Relaxed structures from a DFT study of NH adsorbed on bare NiAl(110)

They can include metastable forms and reference structures, such as a clean host or a free molecule. Learned potentials proposed many of the starting structures, and made any amorphous part.

A slab (Al32HNNi32), relaxed in r2SCAN+rVV10 with the first 32 atoms held:
66
Lattice="11.4299 0 0 -5.7149 8.0822 0 0 0 23" pbc="T T F"
Al 1.429 0 5
Al 4.286 0 5
Al 7.144 0 5
Al 10.001 0 5
Ni 0 2.021 5
Ni 2.857 2.021 5
Ni 5.715 2.021 5
Ni 8.572 2.021 5
Al -1.429 4.041 5
Al 1.429 4.041 5
Al 4.286 4.041 5
Al 7.144 4.041 5
Ni -2.857 6.062 5
Ni 0 6.062 5
Ni 2.857 6.062 5
Ni 5.715 6.062 5
Ni 0 0 7.021
Ni 2.857 0 7.021
Ni 5.715 0 7.021
Ni 8.572 0 7.021
Al -1.429 2.021 7.021
Al 1.429 2.021 7.021
Al 4.286 2.021 7.021
Al 7.144 2.021 7.021
Ni -2.857 4.041 7.021
Ni 0 4.041 7.021
Ni 2.857 4.041 7.021
Ni 5.715 4.041 7.021
Al -4.286 6.062 7.021
Al -1.429 6.062 7.021
Al 1.429 6.062 7.021
Al 4.286 6.062 7.021
Al 1.441 0.004 9.015
Al 4.278 0.004 9.017
Al 7.148 0.004 9.048
Ni 0.011 2.025 9.001
Ni 2.861 2.012 9.006
Ni 5.705 2.027 9.008
Al -1.429 4.048 9.035
Al 1.428 4.045 9.034
Al 4.288 4.046 9.032
Al 7.143 4.047 9.035
Ni -2.857 6.064 9.02
Ni 0.015 6.081 9.043
Ni 2.858 6.05 9.026
Ni 5.7 6.083 9.044
Al 9.995 0.005 9.052
Ni 8.571 2.005 9.058
Ni 0.067 0.033 10.909
Ni 2.857 0.017 10.935
Ni 5.655 0.029 10.91
Ni 2.859 3.993 10.901
Ni -2.856 4.075 10.945
Ni 0.003 4.068 10.942
Ni 5.715 4.072 10.943
Ni 8.566 0.142 10.992
Al 1.433 2.039 11.142
Al 4.29 2.038 11.148
Al -1.399 2.076 11.127
Al 7.11 2.079 11.136
Al -4.282 6.082 11.159
Al -1.431 6.084 11.155
Al 1.412 6.057 11.2
Al 4.307 6.057 11.203
N 2.859 6.692 12.22
H 2.857 6.907 13.212

A slab (Al32HNNi32), relaxed in rev-vdW-DF2 with the first 32 atoms held:
66
Lattice="11.5225 0 0 -5.7612 8.1476 0 0 0 23.1863" pbc="T T F"
Al 1.441 0 5.04
Al 4.321 0 5.04
Al 7.202 0 5.04
Al 10.082 0 5.04
Ni 0 2.037 5.04
Ni 2.88 2.037 5.04
Ni 5.761 2.037 5.04
Ni 8.641 2.037 5.04
Al -1.441 4.074 5.04
Al 1.441 4.074 5.04
Al 4.321 4.074 5.04
Al 7.202 4.074 5.04
Ni -2.88 6.111 5.04
Ni 0 6.111 5.04
Ni 2.88 6.111 5.04
Ni 5.761 6.111 5.04
Ni 0 0 7.078
Ni 2.88 0 7.078
Ni 5.761 0 7.078
Ni 8.641 0 7.078
Al -1.441 2.037 7.078
Al 1.441 2.037 7.078
Al 4.321 2.037 7.078
Al 7.202 2.037 7.078
Ni -2.88 4.074 7.078
Ni 0 4.074 7.078
Ni 2.88 4.074 7.078
Ni 5.761 4.074 7.078
Al -4.321 6.111 7.078
Al -1.441 6.111 7.078
Al 1.441 6.111 7.078
Al 4.321 6.111 7.078
Al 1.437 0.004 9.106
Al 4.326 0.005 9.105
Al 7.201 0.008 9.11
Al 10.081 0.009 9.11
Ni 2.881 2.022 9.098
Ni 8.641 2.04 9.088
Ni 0.016 2.058 9.114
Ni 5.745 2.06 9.115
Al -1.449 4.079 9.091
Al 1.446 4.077 9.125
Al 4.312 4.077 9.129
Al 7.215 4.078 9.089
Ni -2.877 6.103 9.073
Ni -0.01 6.118 9.075
Ni 2.879 6.095 9.13
Ni 5.77 6.116 9.068
Ni 0.001 0.028 11.036
Ni 5.764 0.032 11.037
Ni 8.643 0.04 11.039
Ni -2.881 4.091 11.029
Ni -0.062 4.102 11.003
Ni 5.831 4.107 11
Ni -2.878 8.089 10.982
Ni 2.874 4.238 11.083
Al -4.317 6.128 11.243
Al -1.435 6.127 11.249
Al 1.404 6.173 11.236
Al 4.353 6.171 11.227
Al 1.425 2.03 11.294
Al 4.342 2.026 11.3
Al -1.442 2.061 11.257
Al 7.206 2.06 11.261
N 2.883 2.681 12.309
H 2.881 2.893 13.311

A slab (Al32HNNi32), relaxed in vdW-DF2 with the first 32 atoms held:
66
Lattice="11.7522 0 0 -5.8761 8.3101 0 0 0 23.6486" pbc="T T F"
Al 1.469 0 5.141
Al 4.407 0 5.141
Al 7.346 0 5.141
Al 10.283 0 5.141
Ni 0 2.078 5.141
Ni 2.938 2.078 5.141
Ni 5.876 2.078 5.141
Ni 8.814 2.078 5.141
Al -1.469 4.155 5.141
Al 1.469 4.155 5.141
Al 4.407 4.155 5.141
Al 7.346 4.155 5.141
Ni -2.938 6.233 5.141
Ni 0 6.233 5.141
Ni 2.938 6.233 5.141
Ni 5.876 6.233 5.141
Ni 0 0 7.219
Ni 2.938 0 7.219
Ni 5.876 0 7.219
Ni 8.814 0 7.219
Al -1.469 2.078 7.219
Al 1.469 2.078 7.219
Al 4.407 2.078 7.219
Al 7.346 2.078 7.219
Ni -2.938 4.155 7.219
Ni 0 4.155 7.219
Ni 2.938 4.155 7.219
Ni 5.876 4.155 7.219
Al -4.407 6.233 7.219
Al -1.469 6.233 7.219
Al 1.469 6.233 7.219
Al 4.407 6.233 7.219
Ni -2.934 6.219 9.24
Ni -0.008 6.24 9.244
Ni 5.883 6.237 9.236
Al 1.464 0.001 9.296
Al 4.414 0.003 9.295
Al 7.344 0.011 9.303
Al 10.284 0.012 9.302
Ni 0.023 2.1 9.287
Ni 2.937 2.058 9.267
Ni 5.852 2.103 9.289
Ni 8.814 2.08 9.26
Al -1.478 4.158 9.279
Al 1.478 4.157 9.321
Al 4.395 4.157 9.325
Al 7.359 4.157 9.277
Ni 2.936 6.221 9.305
Ni -0.071 4.179 11.238
Ni 5.954 4.184 11.234
Ni -2.935 8.215 11.206
Ni 0.004 0.03 11.278
Ni 5.879 0.032 11.279
Ni 8.816 0.048 11.278
Ni -2.937 4.167 11.266
Ni 2.931 4.37 11.322
Al -1.469 2.101 11.497
Al 1.442 2.06 11.537
Al 4.444 2.052 11.545
Al 7.348 2.102 11.5
Al -4.406 6.24 11.477
Al -1.459 6.241 11.482
Al 1.422 6.304 11.47
Al 4.45 6.304 11.461
N 2.943 2.699 12.514
H 2.941 2.888 13.517

A slab (Al32HNNi32), relaxed in RPBE with the first 32 atoms held:
66
Lattice="11.6665 0 0 -5.8332 8.2494 0 0 0 23.4761" pbc="T T F"
Al 1.459 0 5.104
Al 4.375 0 5.104
Al 7.292 0 5.104
Al 10.208 0 5.104
Ni 0 2.063 5.104
Ni 2.916 2.063 5.104
Ni 5.833 2.063 5.104
Ni 8.749 2.063 5.104
Al -1.459 4.125 5.104
Al 1.459 4.125 5.104
Al 4.375 4.125 5.104
Al 7.292 4.125 5.104
Ni -2.916 6.188 5.104
Ni 0 6.188 5.104
Ni 2.916 6.188 5.104
Ni 5.833 6.188 5.104
Ni 0 0 7.166
Ni 2.916 0 7.166
Ni 5.833 0 7.166
Ni 8.749 0 7.166
Al -1.459 2.063 7.166
Al 1.459 2.063 7.166
Al 4.375 2.063 7.166
Al 7.292 2.063 7.166
Ni -2.916 4.125 7.166
Ni 0 4.125 7.166
Ni 2.916 4.125 7.166
Ni 5.833 4.125 7.166
Al -4.375 6.188 7.166
Al -1.459 6.188 7.166
Al 1.459 6.188 7.166
Al 4.375 6.188 7.166
Al 1.455 0.002 9.226
Al 4.38 0.003 9.224
Al 7.292 0.005 9.229
Al 10.207 0.006 9.228
Ni 2.916 2.046 9.209
Ni 0.016 2.081 9.227
Ni 5.818 2.084 9.228
Ni 8.75 2.062 9.199
Al -1.468 4.128 9.209
Al 1.463 4.126 9.243
Al 4.367 4.126 9.248
Al 7.306 4.127 9.207
Ni -2.913 6.179 9.185
Ni -0.009 6.191 9.186
Ni 2.915 6.166 9.242
Ni 5.842 6.19 9.179
Ni 5.906 4.156 11.15
Ni -2.914 8.185 11.133
Ni 0 0.027 11.186
Ni 5.836 0.031 11.187
Ni 8.751 0.033 11.19
Ni -2.917 4.139 11.18
Ni -0.066 4.151 11.152
Ni 2.91 4.273 11.235
Al 4.407 6.241 11.346
Al -1.462 2.082 11.378
Al 1.446 2.058 11.415
Al 4.392 2.057 11.419
Al 7.297 2.082 11.381
Al -4.372 6.202 11.361
Al -1.453 6.201 11.366
Al 1.422 6.242 11.354
N 2.919 2.677 12.459
H 2.916 2.87 13.462
